Relaxed crystal structures

SnTe (Fm-3m), relaxed in vdW-DF3-opt2:
{"group": "Fm-3m", "cell": {"a": 6.359}, "sites": [["Sn", "4a", 0, 0, 0], ["Te", "4b", 0.5, 0.5, 0.5]]}

ZrSnTe (P4/nmm), relaxed in vdW-DF3-opt2:
{"group": "P4/nmm", "origin": 2, "cell": {"a": 4.076, "c": 8.746}, "sites": [["Sn", "2a", 0.75, 0.25, 0], ["Zr", "2c", 0.25, 0.25, 0.264], ["Te", "2c", 0.25, 0.25, 0.6191]]}

NaSnTe (P-3m1), relaxed in vdW-DF3-opt2:
{"group": "P-3m1", "cell": {"a": 5.048, "c": 10.191}, "sites": [["Sn", "2d", "1/3", "2/3", 0.038], ["Te", "2d", "1/3", "2/3", 0.3111], ["Na", "2d", "1/3", "2/3", 0.63]]}

Ba3Sn2Te2 (R-3m), relaxed in vdW-DF3-opt2:
{"group": "R-3m", "cell": {"a": 4.818, "c": 40.792}, "sites": [["Ba", "3a", 0, 0, 0], ["Ba", "6c", 0, 0, 0.4342], ["Sn", "6c", 0, 0, 0.1525], ["Te", "6c", 0, 0, 0.2828]]}

Ra3Sn2Te2 (R-3m), relaxed in vdW-DF3-opt2:
{"group": "R-3m", "cell": {"a": 4.91, "c": 42.322}, "sites": [["Ra", "3a", 0, 0, 0], ["Ra", "6c", 0, 0, 0.4345], ["Sn", "6c", 0, 0, 0.1534], ["Te", "6c", 0, 0, 0.2826]]}

InSnTe (R-3m), relaxed in vdW-DF3-opt2:
{"group": "R-3m", "cell": {"a": 4.491, "c": 37.386}, "sites": [["Sn", "6c", 0, 0, 0.3196], ["In", "6c", 0, 0, 0.2443], ["Te", "6c", 0, 0, 0.1241]]}

Ba2Sn2Te3 (P-3m1), relaxed in vdW-DF3-opt2:
{"group": "P-3m1", "cell": {"a": 4.967, "c": 14.009}, "sites": [["Sn", "2d", "1/3", "2/3", 0.026], ["Te", "2d", "1/3", "2/3", 0.224], ["Ba", "2d", "1/3", "2/3", 0.6439], ["Te", "1b", 0, 0, 0.5]]}

SnGeTe2 (P4/mmm), relaxed in vdW-DF3-opt2:
{"group": "P4/mmm", "cell": {"a": 4.37, "c": 6.183}, "sites": [["Sn", "1a", 0, 0, 0], ["Ge", "1d", 0.5, 0.5, 0.5], ["Te", "1c", 0.5, 0.5, 0], ["Te", "1b", 0, 0, 0.5]]}

MgSnTe2 (P4/mmm), relaxed in vdW-DF-cx:
{"group": "P4/mmm", "cell": {"a": 4.352, "c": 6.137}, "sites": [["Sn", "1a", 0, 0, 0], ["Mg", "1d", 0.5, 0.5, 0.5], ["Te", "1c", 0.5, 0.5, 0], ["Te", "1b", 0, 0, 0.5]]}

MgSn3Te4 (I4/mmm), relaxed in vdW-DF3-opt2:
{"group": "I4/mmm", "cell": {"a": 6.284, "c": 12.507}, "sites": [["Mg", "2a", 0, 0, 0], ["Sn", "2b", 0, 0, 0.5], ["Sn", "4d", 0, 0.5, 0.25], ["Te", "4c", 0, 0.5, 0], ["Te", "4e", 0, 0, 0.2363]]}
